Relaxed structures: P4mm BaTiO3(100) on Fm-3m GeTe(110)

3 cells of BaTiO3(100) on 2 of GeTe(110), with [001] along [1-10]; the film is strained by +4.1% and −0.3% in the plane and −0.8% along its normal. The learned potential PET-MAD placed the film on the substrate, for up to three pairs of terminations. DFT then relaxed up to 6 Å on each side of the interface, with the rest of the substrate held and the rest of the film rigid, and the same atoms of each slab alone.

The strained slab of P4mm BaTiO3(100) alone (15 Ba, 45 O and 15 Ti atoms), relaxed in r2SCAN+rVV10:
75
Lattice="4.2036 0 0 0 11.8895 0 0 0 30.72" pbc="T T F"
O 0.406 1.935 6.519
O 0.406 5.898 6.519
O 0.406 9.861 6.519
O 2.396 3.871 6.588
O 2.396 7.835 6.588
O 2.396 11.798 6.588
Ti 0.64 3.797 6.663
Ti 0.64 7.76 6.663
Ti 0.64 11.723 6.663
Ba 2.66 1.857 8.426
Ba 2.659 5.82 8.426
Ba 2.66 9.783 8.426
O 0.445 3.873 8.519
O 0.445 7.836 8.519
O 0.445 11.799 8.519
O 0.452 1.899 10.489
Ti 0.658 3.799 10.508
O 2.46 3.85 10.493
O 0.452 5.862 10.489
Ti 0.658 7.761 10.508
O 2.461 7.813 10.493
O 0.452 9.825 10.489
Ti 0.658 11.725 10.508
O 2.46 11.776 10.493
Ba 2.676 1.846 12.451
O 0.452 3.874 12.453
Ba 2.676 5.809 12.451
O 0.452 7.837 12.453
Ba 2.676 9.773 12.451
O 0.452 11.8 12.453
O 0.459 1.909 14.424
Ti 0.652 3.783 14.421
O 2.469 3.869 14.423
O 0.459 5.872 14.424
Ti 0.652 7.746 14.421
O 2.469 7.832 14.423
O 0.459 9.835 14.424
Ti 0.652 11.709 14.421
O 2.469 11.795 14.423
Ba 2.676 1.846 16.393
O 0.452 3.874 16.395
Ba 2.676 5.809 16.393
O 0.452 7.837 16.395
Ba 2.676 9.773 16.393
O 0.452 11.8 16.395
O 0.459 1.909 18.366
Ti 0.652 3.783 18.364
O 2.469 3.869 18.366
O 0.459 5.872 18.366
Ti 0.652 7.746 18.364
O 2.469 7.832 18.366
O 0.459 9.835 18.366
Ti 0.652 11.709 18.364
O 2.469 11.795 18.366
Ba 2.681 1.853 20.309
O 0.446 3.87 20.318
Ba 2.681 5.817 20.309
O 0.446 7.833 20.318
Ba 2.681 9.78 20.309
O 0.446 11.796 20.318
O 0.469 1.881 22.31
Ti 0.644 3.833 22.338
O 2.494 3.85 22.337
O 0.469 5.845 22.31
Ti 0.644 7.796 22.338
O 2.494 7.813 22.337
O 0.469 9.808 22.31
Ti 0.644 11.759 22.338
O 2.494 11.776 22.337
Ba 2.716 1.862 24.159
O 0.418 3.864 24.213
Ba 2.716 5.825 24.159
O 0.418 7.827 24.213
Ba 2.716 9.789 24.159
O 0.418 11.79 24.213

The interface (15 Ba, 22 Ge, 45 O, 22 Te and 15 Ti atoms), relaxed in r2SCAN+rVV10:
119
Lattice="4.2036 0 0 0 11.8895 0 0 0 56" pbc="T T F"
Te 0.003 2.885 7.142
Te 0.003 8.83 7.142
Ge 0.003 0.172 7.435
Ge 0.003 6.117 7.435
Ge 2.106 3.04 9.029
Ge 2.106 8.985 9.029
Te 2.105 5.878 9.272
Te 2.105 11.822 9.272
Te 0 2.919 11.472
Te 0 8.864 11.472
Ge 0.002 0.193 11.555
Ge 0.002 6.138 11.555
Te 2.102 0 13.508
Ge 2.102 2.972 13.508
Te 2.102 5.945 13.508
Ge 2.102 8.917 13.508
Ge 0 0 15.61
Te 0 2.972 15.61
Ge 0 5.945 15.61
Te 0 8.917 15.61
Te 2.102 0 17.712
Ge 2.102 2.972 17.712
Te 2.102 5.945 17.712
Ge 2.102 8.917 17.712
Ge 0 0 19.814
Te 0 2.972 19.814
Ge 0 5.945 19.814
Te 0 8.917 19.814
Te 2.102 0 21.915
Ge 2.102 2.972 21.915
Te 2.102 5.945 21.915
Ge 2.102 8.917 21.915
Ge 0.003 0.198 23.862
Te 0.013 2.937 23.967
Te 0.002 8.876 24.041
Ge 4.192 6.1 24.158
Ge 2.088 3.163 26.134
Te 2.122 5.94 26.185
Ge 2.07 8.915 26.196
Te 2.097 11.862 26.154
Ge 4.2 0.271 27.966
Te 0.02 2.961 28.072
Te 4.192 8.892 28.191
Ge 4.162 6.212 28.816
O 4.011 6.234 30.65
Ba 2.042 4.106 31.048
Ba 2.068 0.251 31.056
Ba 2.054 8.299 31.084
O 3.988 2.172 31.221
O 3.999 10.278 31.232
O 4.025 4.306 32.937
O 1.851 6.211 32.89
Ti 0.01 2.192 33.02
O 1.863 2.249 33.045
O 4.034 8.142 32.963
Ti 0.015 10.202 33.025
Ti 0.029 6.205 33.091
O 1.867 10.177 33.056
O 4.051 0.276 33.159
Ba 2.052 0.254 35.049
Ba 2.052 4.174 35.013
O 4.072 6.218 34.958
Ba 2.06 8.222 35.02
O 4.025 2.324 35.065
O 4.021 10.142 35.067
O 4.044 0.306 36.998
Ti 0.035 2.179 36.995
O 1.851 2.265 36.997
O 4.044 4.269 36.998
Ti 0.035 6.143 36.995
O 1.851 6.228 36.997
O 4.044 8.232 36.998
Ti 0.035 10.106 36.995
O 1.851 10.191 36.997
Ba 2.058 0.243 38.967
O 4.038 2.27 38.969
Ba 2.058 4.206 38.967
O 4.038 6.233 38.969
Ba 2.058 8.169 38.967
O 4.038 10.197 38.969
O 4.044 0.306 40.94
Ti 0.035 2.179 40.938
O 1.851 2.265 40.94
O 4.044 4.269 40.94
Ti 0.035 6.143 40.938
O 1.851 6.228 40.94
O 4.044 8.232 40.94
Ti 0.035 10.106 40.938
O 1.851 10.191 40.94
Ba 2.058 0.243 42.91
O 4.038 2.27 42.912
Ba 2.058 4.206 42.91
O 4.038 6.233 42.912
Ba 2.058 8.169 42.91
O 4.038 10.197 42.912
O 4.036 0.305 44.874
Ti 0.039 2.183 44.855
O 1.839 2.248 44.871
O 4.036 4.269 44.874
Ti 0.039 6.146 44.855
O 1.839 6.211 44.871
O 4.036 8.232 44.874
Ti 0.039 10.109 44.855
O 1.839 10.175 44.871
O 4.03 2.271 46.841
O 4.03 6.234 46.841
O 4.03 10.197 46.841
Ba 2.048 0.246 46.935
Ba 2.048 4.21 46.935
Ba 2.048 8.173 46.935
Ti 0.025 2.187 48.701
Ti 0.025 6.15 48.701
Ti 0.025 10.113 48.701
O 1.78 2.268 48.781
O 1.78 6.231 48.781
O 1.78 10.194 48.781
O 3.994 0.336 48.856
O 3.994 4.299 48.856
O 3.994 8.262 48.856

The strained slab of P4mm BaTiO3(100) alone (15 Ba, 45 O and 15 Ti atoms), relaxed in r2SCAN+rVV10:
75
Lattice="4.2036 0 0 0 11.8895 0 0 0 30.72" pbc="T T F"
O 4.042 2.234 6.5
O 4.042 6.197 6.5
O 4.042 10.161 6.5
Ba 2.114 0.236 6.559
Ba 2.114 4.199 6.559
Ba 2.114 8.162 6.559
O 4.078 0.252 8.407
Ti 0.049 2.208 8.377
O 1.901 2.223 8.383
O 4.078 4.215 8.407
Ti 0.049 6.171 8.377
O 1.901 6.186 8.383
O 4.078 8.178 8.407
Ti 0.049 10.135 8.377
O 1.901 10.15 8.383
Ba 2.082 0.227 10.413
O 4.06 2.24 10.395
Ba 2.082 4.19 10.413
O 4.06 6.203 10.395
Ba 2.082 8.153 10.413
O 4.06 10.166 10.395
O 4.068 0.28 12.355
Ti 0.058 2.154 12.353
O 1.874 2.24 12.355
O 4.068 4.244 12.355
Ti 0.058 6.117 12.353
O 1.874 6.203 12.355
O 4.068 8.207 12.355
Ti 0.058 10.081 12.353
O 1.874 10.166 12.355
Ba 2.082 0.218 14.325
O 4.061 2.245 14.327
Ba 2.082 4.181 14.325
O 4.061 6.208 14.327
Ba 2.082 8.144 14.325
O 4.061 10.171 14.327
O 4.068 0.28 16.298
Ti 0.058 2.154 16.295
O 1.874 2.24 16.297
O 4.068 4.244 16.298
Ti 0.058 6.117 16.295
O 1.874 6.203 16.297
O 4.068 8.207 16.298
Ti 0.058 10.081 16.295
O 1.874 10.166 16.297
Ba 2.082 0.218 18.268
O 4.061 2.245 18.27
Ba 2.082 4.181 18.268
O 4.061 6.208 18.27
Ba 2.082 8.144 18.268
O 4.061 10.171 18.27
O 4.059 0.28 20.232
Ti 0.062 2.158 20.213
O 1.863 2.223 20.228
O 4.059 4.244 20.232
Ti 0.062 6.121 20.213
O 1.863 6.186 20.228
O 4.059 8.207 20.232
Ti 0.062 10.084 20.213
O 1.863 10.149 20.228
O 4.054 2.245 22.198
O 4.054 6.209 22.198
O 4.054 10.172 22.198
Ba 2.071 0.221 22.293
Ba 2.071 4.184 22.293
Ba 2.071 8.148 22.293
Ti 0.049 2.162 24.059
O 1.804 2.243 24.138
Ti 0.049 6.125 24.059
O 1.804 6.206 24.138
Ti 0.049 10.088 24.059
O 1.804 10.169 24.138
O 4.017 0.311 24.214
O 4.017 4.274 24.214
O 4.017 8.237 24.214
